Relaxed structures from a DFT study of these cases:
- an O vacancy with added 2 H near the interface of amorphous HfO2 on amorphous InGaZn4O7
- an O vacancy near the interface of amorphous HfO2 on amorphous InGaZn4O7

They can include metastable forms and reference structures, such as a clean host or a free molecule. Learned potentials proposed many of the starting structures, and made any amorphous part.

A periodic cell (Ga11H2Hf40In11O156Zn44), relaxed in r2SCAN:
264
Lattice="11 0 0 0 11 0 0 0 26.5684" pbc="T T T"
O 4.402 8.607 0.088
O 10.947 7.115 0.543
O 2.967 6.446 0.628
In 1.462 2.535 0.858
O 6.757 8.97 0.927
O 9.707 9.49 0.874
Zn 7.325 7.112 1.121
Zn 0.111 10.812 1.057
O 1.897 9.995 1.181
O 6.163 5.556 1.298
Zn 2.877 8.37 1.421
Zn 5.875 1.801 1.47
O 1.266 4.494 1.465
O 5.172 10.979 1.505
In 7.977 10.501 1.617
O 10.825 1.58 2.007
Zn 4.41 5.978 1.981
Zn 3.31 0.056 2.096
Zn 10.137 7.902 2.186
O 7.762 1.447 2.296
O 2.599 1.835 2.466
O 5.322 3.283 2.538
Zn 5.514 9.13 2.534
O 8.863 4.13 2.641
Zn 6.884 4.358 2.695
Ga 9.261 2.368 2.771
O 8.389 7.254 2.778
O 4.196 7.791 2.835
Zn 1.422 5.172 3.227
O 3.408 5.406 3.591
O 0.064 6.511 3.625
O 7.015 9.953 3.584
Zn 0.943 1.825 3.71
In 3.696 3.205 3.756
O 10.22 9.175 3.895
O 3.955 10.549 3.952
In 9.005 5.697 4.114
Zn 5.75 0.23 4.386
O 1.665 3.516 4.417
O 9.909 1.872 4.502
O 2.144 8.348 4.505
Zn 8.17 8.682 4.47
O 7.056 4.857 4.611
Ga 3.56 7.021 4.597
Zn 10.078 10.937 4.714
Ga 0.363 7.952 4.754
O 5.008 2.042 5.009
O 1.226 0.276 5.05
Ga 2.701 10.016 5.129
Zn 6.35 3.34 5.487
O 8.235 7.178 5.662
O 5.022 7.369 5.658
O 10.018 4.942 5.85
Zn 1.013 4.67 5.906
Zn 9.518 3.049 6.107
Zn 6.485 6.121 6.08
O 8.823 10.362 6.091
O 2.357 6.087 6.215
O 5.953 10.828 6.394
Ga 1.139 1.327 6.604
O 0.062 7.919 6.564
Zn 5.325 8.957 6.705
Zn 4.64 1.31 6.757
O 7.732 2.383 6.754
O 3.234 9.449 6.85
O 0.419 2.97 6.914
O 5.32 4.478 6.879
Ga 7.638 0.471 6.956
In 9.434 6.537 7.31
Zn 10.128 9.53 7.32
O 2.813 1.093 7.352
Zn 3.669 5.274 7.443
Zn 1.947 7.642 7.522
O 0.055 0.256 7.666
O 7.623 5.478 7.955
O 6.29 8.314 8.319
In 6.575 3.599 8.406
Ga 2.603 10.431 8.405
O 5.159 1.996 8.531
Zn 0.594 3.863 8.693
O 10.698 5.585 8.731
O 9.331 8.371 8.726
O 7.636 0.236 8.796
O 3.435 6.88 8.81
O 2.554 4.14 8.879
O 1.44 9.052 8.862
Zn 3.269 2.363 9.159
Ga 0.142 0.915 9.387
Zn 4.589 8.322 9.393
Zn 5.695 0.485 9.582
In 6.704 6.404 9.569
O 4.12 10.22 9.611
O 1.968 0.801 9.752
O 10.604 2.587 9.794
In 7.621 9.297 9.8
O 5.289 4.876 10.058
In 10.847 8.875 10.226
In 3.248 5.512 10.413
O 10.118 10.84 10.419
Zn 8.127 1.312 10.502
O 7.299 3.093 10.461
Ga 10.267 5.866 10.464
O 6.018 7.947 10.817
O 8.41 6.091 10.879
O 3.953 2.12 11.106
O 0.473 7.108 11.133
O 6.73 10.953 11.17
In 3.189 0.071 11.379
Zn 5.511 3.364 11.375
O 8.874 8.853 11.498
Zn 8.39 4.235 11.626
Zn 10.712 2.564 11.741
O 10.393 4.508 11.734
O 1.668 9.807 12.02
O 2.224 4.689 12.139
Zn 2.052 7.93 12.12
O 3.717 6.862 12.152
Zn 9.369 10.584 12.242
O 9.043 1.554 12.318
Zn 2.593 2.8 12.29
Zn 8.31 7.331 12.511
Ga 5.189 7.938 12.531
H 4.843 9.479 12.488
O 1.014 1.768 12.935
Zn 6.191 10.8 13.029
Zn 0.513 5.478 13.061
O 5.132 4.03 13.221
O 4.115 0.492 13.375
O 6.556 7.049 13.437
O 8.202 4.107 13.586
Zn 3.539 5.216 13.551
Zn 1.012 10.8 13.698
O 1.371 7.18 13.789
O 6.543 1.651 13.856
Ga 8.278 2.274 13.88
O 9.558 6.647 13.88
O 10.178 9.966 13.901
H 3.514 10.911 13.889
Zn 6.513 5.098 13.963
O 3 2.896 14.285
Zn 10.702 8.129 14.338
O 7.085 9.643 14.328
O 10.964 4.259 14.641
O 4.497 8.175 14.741
Hf 4.866 2.307 14.771
O 2.32 9.828 14.931
Hf 1.139 2.654 14.958
O 9.315 1.543 15.213
Hf 9.296 5.231 15.332
O 3.084 5.711 15.415
Hf 2.558 7.678 15.383
Hf 8.708 10.353 15.388
Hf 6.525 7.84 15.511
O 0.902 0.841 15.584
O 7.274 5.892 15.617
Zn 4.234 9.973 15.697
O 5.115 3.801 16.066
O 8.446 8.361 16.116
O 4.756 0.813 16.173
O 0.671 8.045 16.174
O 8.208 3.771 16.271
O 7.542 0.502 16.585
O 1.902 3.277 16.745
O 10.194 10.017 16.67
O 5.774 9.215 16.912
Hf 1.266 10.286 16.853
O 9.848 6.05 17.082
O 5.442 6.635 17.055
O 2.982 8.855 17.147
Hf 3.393 4.641 17.158
Hf 8.764 2.089 17.265
Hf 6.651 4.749 17.42
Hf 10.092 8.041 17.487
Hf 5.922 0.174 17.803
O 1.971 0.687 18.049
O 10.307 3.536 18.048
Hf 4.476 7.915 18.243
O 10.209 1.052 18.312
O 2.989 6.293 18.273
O 7.271 2.884 18.377
Hf 0.954 2.304 18.5
O 4.915 4.309 18.515
O 7.744 5.835 18.742
O 0.35 9.387 18.671
O 8.751 8.697 18.914
O 4.828 9.888 19.018
O 7.561 0.346 19.06
O 2.363 3.849 19.142
O 5.106 1.516 19.234
Hf 9.636 5.135 19.182
O 0.272 6.814 19.267
Hf 9.419 10.622 19.605
O 5.675 7.426 19.843
Hf 4.22 3.256 20.113
Hf 1.848 5.686 20.093
Hf 7.702 7.712 20.328
Hf 7.28 2.04 20.411
O 8.729 3.667 20.395
Hf 1.118 8.813 20.402
O 0.727 2.002 20.498
O 2.799 7.585 20.573
O 2.438 10.335 20.593
Hf 4.394 10.988 20.604
O 0.027 4.668 20.706
O 9.068 1.161 20.869
O 9.025 6.419 20.942
O 5.925 3.473 21.106
O 10.933 10.376 21.076
O 3.388 1.692 21.231
O 3.556 4.977 21.193
O 8.411 9.535 21.287
O 6.207 0.535 21.44
Hf 10.133 2.777 21.551
Hf 4.723 7.411 21.692
Hf 1.631 0.734 21.906
O 4.735 9.47 21.927
O 10.997 8.008 22.049
O 6.741 8.019 22.165
O 1.424 5.954 22.298
Hf 10.22 5.931 22.516
O 7.808 2.544 22.646
O 5.767 5.911 22.61
Hf 6.631 10.066 22.75
O 10.861 1.175 22.939
O 1.711 3.207 22.917
Hf 9.934 9.891 22.877
Hf 6.547 4.099 23.005
Hf 2.923 4.645 23.139
O 1.657 9.736 23.054
O 10.308 3.977 23.185
O 8.285 5.506 23.45
O 3.59 7.315 23.364
Hf 1.563 7.722 23.479
O 4.622 3.497 23.624
O 8.324 10.915 23.556
O 8.874 8.278 23.772
O 2.356 0.986 23.851
Hf 7.131 7.102 24.112
O 5.757 0.596 24.214
Hf 0.55 2.449 24.514
O 10.954 6.732 24.459
O 6.108 8.909 24.505
Hf 7.754 1.513 24.674
O 2.443 5.68 24.82
O 10.791 9.702 24.773
Hf 4.079 1.894 24.863
Zn 9.16 4.146 24.904
O 7.21 3.591 24.978
O 9.555 2.106 25.087
Hf 1.871 10.415 25.128
O 5.619 6.096 25.218
O 2.132 8.37 25.31
Hf 3.924 7.13 25.471
O 2.423 2.938 25.587
O 0.001 4.114 25.718
Hf 9.856 8.123 25.666
O 3.713 0.045 25.768
O 8.187 7.036 25.915
O 0.808 0.921 26.056
Hf 5.59 10.181 26.081
O 7.335 0.356 26.3
Zn 5.934 4.396 26.288
O 5.164 2.584 26.359
Hf 1.101 5.655 26.404

A periodic cell (Ga11H2Hf40In11O156Zn44), relaxed in r2SCAN:
264
Lattice="11 0 0 0 11 0 0 0 26.5684" pbc="T T T"
O 4.39 8.576 0.105
O 10.904 7.094 0.538
O 2.935 6.446 0.655
O 9.711 9.486 0.847
In 1.5 2.491 0.863
O 6.748 8.962 0.936
Zn 7.326 7.106 1.127
Zn 0.151 10.774 1.076
O 6.169 5.541 1.287
O 1.888 9.956 1.372
Zn 5.879 1.779 1.469
O 1.278 4.453 1.478
Zn 2.878 8.348 1.475
O 5.161 10.964 1.513
In 7.987 10.493 1.602
O 10.864 1.557 2.001
Zn 4.425 5.975 1.981
Zn 3.321 0.026 2.178
Zn 10.157 7.91 2.19
O 7.794 1.442 2.265
O 2.635 1.825 2.483
O 5.367 3.26 2.551
O 8.901 4.119 2.623
Zn 5.532 9.129 2.573
Zn 6.922 4.347 2.682
Ga 9.297 2.354 2.753
O 8.41 7.241 2.771
O 4.232 7.771 2.855
Zn 1.456 5.152 3.234
O 3.441 5.387 3.59
O 0.105 6.508 3.616
O 7.056 9.952 3.589
Zn 0.974 1.811 3.728
In 3.736 3.193 3.768
O 10.254 9.164 3.893
O 4.016 10.521 4.008
In 9.053 5.682 4.105
Zn 5.805 0.232 4.414
O 1.703 3.502 4.42
O 9.944 1.859 4.487
O 2.192 8.338 4.539
Zn 8.208 8.667 4.464
O 7.106 4.843 4.598
Ga 3.596 6.996 4.615
Zn 10.123 10.926 4.718
Ga 0.406 7.945 4.752
O 5.042 2.031 5.032
O 1.276 0.266 5.085
Ga 2.748 9.999 5.179
Zn 6.402 3.324 5.477
O 8.296 7.164 5.655
O 5.073 7.352 5.657
O 10.072 4.929 5.845
Zn 1.062 4.647 5.909
Zn 9.57 3.034 6.101
Zn 6.545 6.108 6.069
O 8.892 10.362 6.115
O 2.41 6.066 6.199
O 6.009 10.824 6.414
O 0.12 7.912 6.567
Ga 1.195 1.3 6.651
Zn 5.386 8.949 6.683
Zn 4.677 1.298 6.783
O 7.784 2.371 6.753
O 0.462 2.946 6.914
O 5.388 4.463 6.869
O 3.289 9.436 6.901
Ga 7.696 0.463 6.975
In 9.504 6.524 7.308
Zn 10.195 9.525 7.343
O 2.862 1.068 7.421
Zn 3.725 5.238 7.41
Zn 2.006 7.638 7.514
O 0.141 0.226 7.731
O 7.701 5.445 7.931
O 6.369 8.298 8.284
In 6.635 3.575 8.396
Ga 2.664 10.407 8.498
O 5.213 1.981 8.554
Zn 0.648 3.85 8.689
O 9.395 8.352 8.734
O 7.695 0.231 8.815
O 2.619 4.09 8.841
O 10.771 5.583 8.751
O 3.498 6.853 8.758
O 1.504 9.009 8.902
Zn 3.313 2.309 9.21
Zn 4.642 8.306 9.319
Ga 0.25 0.888 9.454
In 6.771 6.388 9.519
Zn 5.736 0.46 9.594
O 4.188 10.179 9.684
O 10.689 2.567 9.798
In 7.688 9.29 9.793
O 2.062 0.743 9.865
O 5.346 4.871 10.025
In 10.905 8.845 10.249
In 3.282 5.487 10.348
Zn 8.154 1.296 10.539
O 7.354 3.086 10.456
Ga 10.322 5.862 10.484
O 10.199 10.815 10.455
O 6.075 7.939 10.753
O 8.452 6.095 10.867
O 4.022 2.087 11.154
O 0.503 7.102 11.206
O 6.767 10.934 11.182
Zn 5.554 3.357 11.335
O 8.919 8.851 11.499
In 3.359 0.016 11.562
Zn 8.419 4.243 11.62
Zn 10.725 2.566 11.737
O 10.414 4.505 11.752
O 2.205 4.625 12.01
O 3.739 6.791 12.08
O 1.791 9.761 12.123
Zn 2.562 2.74 12.238
Zn 2.093 7.873 12.281
Zn 9.448 10.578 12.258
O 9.08 1.545 12.35
Ga 5.222 7.872 12.388
Zn 8.345 7.335 12.504
H 4.753 9.332 12.654
O 1.007 1.739 12.916
Zn 0.552 5.438 13.095
Zn 6.267 10.918 13.054
O 5.16 4.041 13.168
Zn 3.488 5.137 13.414
O 6.559 7.074 13.406
O 4.336 0.424 13.513
O 8.248 4.14 13.577
Zn 1.166 10.657 13.775
O 6.66 1.731 13.908
Ga 8.387 2.324 13.932
Zn 6.539 5.1 13.932
O 9.524 6.667 13.924
O 1.381 7.084 13.909
O 10.243 9.944 13.912
O 2.968 2.874 14.251
Zn 10.744 8.1 14.314
O 7.173 9.667 14.267
Hf 4.886 2.35 14.649
O 10.951 4.224 14.648
H 4.425 6.74 14.832
Hf 1.093 2.559 14.912
O 4.412 7.714 14.851
O 2.349 9.551 15.112
O 3.035 5.542 15.236
Zn 4.087 10.381 15.224
O 9.467 1.59 15.255
Hf 9.294 5.222 15.34
Hf 6.584 7.923 15.449
Hf 8.775 10.418 15.353
O 1.083 0.702 15.508
O 7.284 5.918 15.557
Hf 2.41 7.503 15.764
O 5.121 3.893 16.003
O 4.685 1.058 16.209
O 0.519 7.946 16.236
O 8.399 8.444 16.155
O 8.168 3.766 16.253
O 7.514 0.573 16.468
O 5.49 9.411 16.574
O 1.798 3.22 16.728
O 10.184 10.034 16.677
Hf 3.344 4.557 16.995
Hf 1.268 10.278 16.968
O 9.723 6.059 17.135
O 5.737 6.856 17.104
Hf 8.698 2.107 17.33
Hf 6.617 4.838 17.382
Hf 9.958 8.063 17.51
O 2.791 8.93 17.455
O 3.054 6.473 17.583
Hf 5.87 0.282 17.657
O 1.915 0.739 18.108
O 10.223 3.566 18.114
Hf 4.535 8.089 18.091
O 10.198 1.074 18.308
O 7.223 3.024 18.391
Hf 0.886 2.361 18.524
O 4.826 4.428 18.455
O 0.185 9.384 18.729
O 7.676 5.893 18.829
O 7.597 0.529 18.912
O 8.587 8.753 18.898
O 5.013 9.943 18.962
O 2.276 3.977 19.121
O 5.08 1.577 19.174
Hf 9.548 5.163 19.229
O 0.252 6.765 19.299
Hf 9.368 10.638 19.599
O 5.535 7.457 19.808
Hf 4.177 3.32 20.054
Hf 1.668 5.617 20.295
Hf 7.593 7.687 20.287
Hf 7.225 2.085 20.379
O 8.649 3.685 20.446
Hf 1.09 8.8 20.396
Hf 4.367 0.022 20.518
O 0.652 2.054 20.527
O 2.418 10.324 20.537
O 2.694 7.481 20.579
O 10.9 4.674 20.809
O 9.002 1.163 20.873
O 8.97 6.471 20.969
O 3.329 1.718 21.128
O 5.855 3.49 21.096
O 10.902 10.385 21.078
O 3.474 4.933 21.243
O 8.348 9.551 21.27
O 6.16 0.55 21.383
Hf 10.038 2.771 21.614
Hf 4.641 7.409 21.663
Hf 1.593 0.745 21.859
O 4.676 9.488 21.859
O 10.979 7.991 22.036
O 6.667 8.026 22.138
O 1.35 5.899 22.382
O 5.71 5.908 22.574
Hf 10.093 5.96 22.595
O 7.76 2.539 22.651
Hf 6.561 10.075 22.706
Hf 9.869 9.863 22.84
O 1.649 3.192 22.931
O 10.835 1.159 22.953
Hf 6.5 4.101 23.003
O 1.668 9.706 23.003
O 10.227 3.979 23.245
Hf 2.887 4.6 23.198
O 8.194 5.491 23.448
O 3.536 7.295 23.364
Hf 1.516 7.708 23.487
O 4.593 3.476 23.64
O 8.268 10.875 23.558
O 8.864 8.194 23.713
O 2.384 0.967 23.78
Hf 7.06 7.109 24.088
O 5.717 0.599 24.187
Hf 0.506 2.434 24.533
O 10.916 6.715 24.486
O 6.067 8.918 24.484
Hf 7.713 1.487 24.67
O 10.773 9.65 24.71
Hf 4.07 1.854 24.862
O 2.407 5.662 24.863
O 7.18 3.573 24.987
Zn 9.115 4.098 24.964
Hf 1.851 10.409 25.026
O 9.517 2.061 25.104
O 5.568 6.076 25.196
O 2.115 8.385 25.304
Hf 3.876 7.117 25.483
O 2.393 2.911 25.564
Hf 9.821 8.107 25.66
O 3.672 0.006 25.76
O 10.962 4.083 25.754
O 8.133 7.054 25.891
O 0.812 0.872 26.031
Hf 5.555 10.151 26.101
O 7.292 0.337 26.291
Zn 5.906 4.379 26.291
O 5.132 2.563 26.366
Hf 1.067 5.624 26.441

A periodic cell (Ga11H2Hf40In11O156Zn44, charge +1, net moment 1 μB), relaxed in r2SCAN:
264
Lattice="11 0 0 0 11 0 0 0 26.5684" pbc="T T T"
O 4.403 8.607 0.101
O 10.949 7.116 0.549
O 2.965 6.451 0.631
In 1.462 2.533 0.854
O 6.762 8.969 0.924
O 9.707 9.49 0.882
Zn 7.324 7.109 1.116
Zn 0.117 10.808 1.051
O 1.889 9.991 1.239
O 6.162 5.553 1.307
Zn 2.866 8.367 1.413
Zn 5.878 1.8 1.463
O 1.273 4.491 1.471
O 5.171 10.979 1.515
In 7.976 10.506 1.608
O 10.828 1.578 2.014
Zn 4.405 5.982 1.974
Zn 3.31 0.055 2.105
Zn 10.139 7.903 2.184
O 7.764 1.443 2.307
O 2.599 1.839 2.47
Zn 5.514 9.133 2.515
O 5.337 3.27 2.561
O 8.866 4.126 2.655
Zn 6.889 4.359 2.696
Ga 9.265 2.364 2.771
O 8.392 7.248 2.784
O 4.2 7.794 2.842
Zn 1.427 5.17 3.23
O 3.41 5.411 3.601
O 0.066 6.502 3.642
O 7.015 9.949 3.586
Zn 0.947 1.823 3.709
In 3.694 3.204 3.75
O 10.216 9.168 3.91
O 3.951 10.553 3.968
In 9.008 5.692 4.118
Zn 5.748 0.222 4.385
O 1.671 3.511 4.431
Zn 8.163 8.66 4.444
O 9.909 1.868 4.509
O 2.145 8.341 4.531
O 7.058 4.854 4.621
Ga 3.577 7.039 4.577
Zn 10.07 10.934 4.713
Ga 0.361 7.946 4.764
O 5 2.038 5.019
O 1.226 0.277 5.059
Ga 2.697 10.017 5.137
Zn 6.337 3.339 5.477
O 8.229 7.177 5.668
O 5.01 7.364 5.683
Zn 1.002 4.663 5.913
O 10.008 4.936 5.86
Zn 9.509 3.044 6.105
Zn 6.481 6.12 6.08
O 8.829 10.387 6.109
O 2.331 6.074 6.251
O 5.952 10.828 6.4
Ga 1.135 1.325 6.611
O 0.05 7.918 6.573
Zn 5.32 8.96 6.718
Zn 4.63 1.3 6.758
O 7.72 2.39 6.765
O 0.408 2.961 6.922
O 5.313 4.476 6.881
O 3.234 9.462 6.86
Ga 7.63 0.478 6.967
In 9.425 6.535 7.314
Zn 10.116 9.529 7.325
O 2.808 1.104 7.368
Zn 3.666 5.277 7.445
Zn 1.935 7.627 7.535
O 0.082 0.234 7.682
O 7.606 5.481 7.968
O 6.283 8.321 8.334
In 6.558 3.606 8.409
Ga 2.591 10.428 8.412
O 5.16 1.994 8.528
Zn 0.592 3.859 8.699
O 10.684 5.574 8.729
O 9.323 8.367 8.731
O 7.63 0.236 8.803
O 3.445 6.875 8.824
O 2.552 4.133 8.891
O 1.446 9.035 8.874
Zn 3.265 2.353 9.162
Ga 0.143 0.906 9.398
Zn 4.585 8.324 9.419
Zn 5.688 0.49 9.59
In 6.697 6.41 9.582
O 4.116 10.221 9.611
O 1.966 0.789 9.766
O 10.606 2.578 9.796
In 7.616 9.298 9.812
O 5.292 4.865 10.049
In 10.845 8.873 10.233
O 7.297 3.086 10.447
In 3.253 5.505 10.418
O 10.105 10.833 10.415
Zn 8.124 1.303 10.507
Ga 10.258 5.862 10.462
O 6.015 7.943 10.837
O 8.404 6.083 10.877
O 3.961 2.103 11.098
O 0.468 7.1 11.121
O 6.722 10.945 11.168
In 3.186 0.05 11.389
Zn 5.514 3.353 11.376
O 8.873 8.845 11.496
Zn 8.386 4.227 11.624
Zn 10.71 2.559 11.747
O 10.39 4.5 11.723
O 1.647 9.792 12.001
O 2.225 4.672 12.12
O 3.706 6.856 12.133
Zn 2.043 7.921 12.121
Zn 9.37 10.578 12.247
O 9.037 1.547 12.313
Zn 2.6 2.782 12.286
H 4.805 9.482 12.42
Zn 8.3 7.329 12.515
Ga 5.165 7.939 12.567
O 1.021 1.753 12.92
Zn 6.183 10.799 13.032
Zn 0.502 5.468 13.059
O 5.125 4.028 13.202
O 4.1 0.484 13.367
O 6.553 7.036 13.433
O 8.189 4.093 13.57
Zn 3.525 5.196 13.551
Zn 1.006 10.788 13.698
O 6.532 1.649 13.839
O 1.366 7.162 13.781
Ga 8.271 2.264 13.884
O 9.56 6.63 13.865
O 10.177 9.95 13.896
H 3.504 10.902 13.888
Zn 6.504 5.087 13.966
O 2.997 2.897 14.274
Zn 10.694 8.111 14.345
O 7.088 9.635 14.309
O 10.957 4.24 14.622
O 4.5 8.169 14.689
Hf 4.861 2.301 14.769
O 2.322 9.814 14.911
Hf 1.139 2.644 14.956
O 9.316 1.526 15.203
Hf 9.293 5.217 15.327
O 3.083 5.705 15.405
Hf 2.555 7.671 15.373
Hf 8.709 10.339 15.389
Hf 6.53 7.829 15.509
O 0.905 0.825 15.568
O 7.276 5.88 15.612
Zn 4.235 9.961 15.688
O 5.114 3.8 16.052
O 8.446 8.349 16.108
O 4.75 0.807 16.162
O 0.672 8.03 16.163
O 8.204 3.751 16.252
O 7.536 0.493 16.573
O 1.898 3.271 16.736
O 10.198 10.002 16.667
Hf 1.268 10.278 16.849
O 5.766 9.21 16.892
O 5.437 6.636 17.04
O 9.847 6.038 17.067
O 2.989 8.849 17.125
Hf 3.387 4.639 17.157
Hf 8.759 2.077 17.262
Hf 6.65 4.739 17.414
Hf 10.103 8.024 17.494
Hf 5.916 0.172 17.795
O 1.966 0.684 18.04
O 10.3 3.526 18.042
Hf 4.475 7.908 18.238
O 10.208 1.041 18.305
O 2.985 6.294 18.264
O 7.27 2.884 18.369
Hf 0.947 2.301 18.498
O 4.911 4.305 18.504
O 7.743 5.828 18.728
O 0.369 9.369 18.664
O 8.755 8.692 18.91
O 7.56 0.348 19.048
O 4.827 9.885 19.008
O 2.357 3.851 19.133
O 5.106 1.514 19.227
Hf 9.631 5.128 19.178
O 0.254 6.792 19.244
Hf 9.413 10.619 19.602
O 5.673 7.422 19.838
Hf 4.216 3.258 20.109
Hf 1.838 5.684 20.091
Hf 7.701 7.713 20.327
Hf 7.274 2.038 20.406
O 8.722 3.663 20.393
Hf 1.122 8.822 20.408
O 0.718 2.005 20.495
O 2.792 7.583 20.568
O 2.436 10.342 20.588
Hf 4.393 10.988 20.597
O 0.018 4.668 20.712
O 9.06 1.157 20.866
O 9.017 6.414 20.939
O 5.921 3.471 21.103
O 10.927 10.377 21.07
O 3.385 1.694 21.22
O 3.55 4.976 21.188
O 8.406 9.533 21.284
O 6.203 0.533 21.437
Hf 10.121 2.774 21.554
Hf 4.72 7.408 21.689
Hf 1.628 0.743 21.898
O 4.731 9.468 21.919
O 10.992 8.005 22.047
O 6.737 8.017 22.165
O 1.42 5.954 22.298
Hf 10.216 5.927 22.51
O 7.809 2.542 22.646
O 5.76 5.909 22.616
Hf 6.623 10.064 22.749
O 10.86 1.173 22.94
O 1.71 3.209 22.916
Hf 9.93 9.89 22.874
Hf 6.543 4.096 23.001
O 1.649 9.736 23.043
Hf 2.922 4.647 23.138
O 10.306 3.974 23.19
O 8.282 5.504 23.449
O 3.585 7.316 23.36
Hf 1.557 7.718 23.478
O 4.619 3.495 23.625
O 8.318 10.911 23.556
O 2.365 0.988 23.84
O 8.87 8.277 23.774
Hf 7.129 7.099 24.111
O 5.749 0.594 24.218
Hf 0.544 2.457 24.512
O 10.955 6.731 24.465
O 6.094 8.905 24.507
Hf 7.755 1.514 24.669
O 2.443 5.684 24.823
O 10.789 9.7 24.771
Hf 4.076 1.895 24.866
Zn 9.153 4.147 24.905
O 7.202 3.588 24.977
O 9.551 2.105 25.09
Hf 1.866 10.421 25.102
O 5.617 6.1 25.227
O 2.138 8.383 25.305
Hf 3.923 7.138 25.467
O 2.415 2.94 25.584
O 10.995 4.113 25.726
Hf 9.856 8.119 25.663
O 3.702 0.045 25.776
O 8.188 7.031 25.917
O 0.81 0.917 26.057
Hf 5.582 10.183 26.076
O 7.321 0.366 26.305
Zn 5.928 4.399 26.282
O 5.149 2.593 26.371
Hf 1.099 5.653 26.404
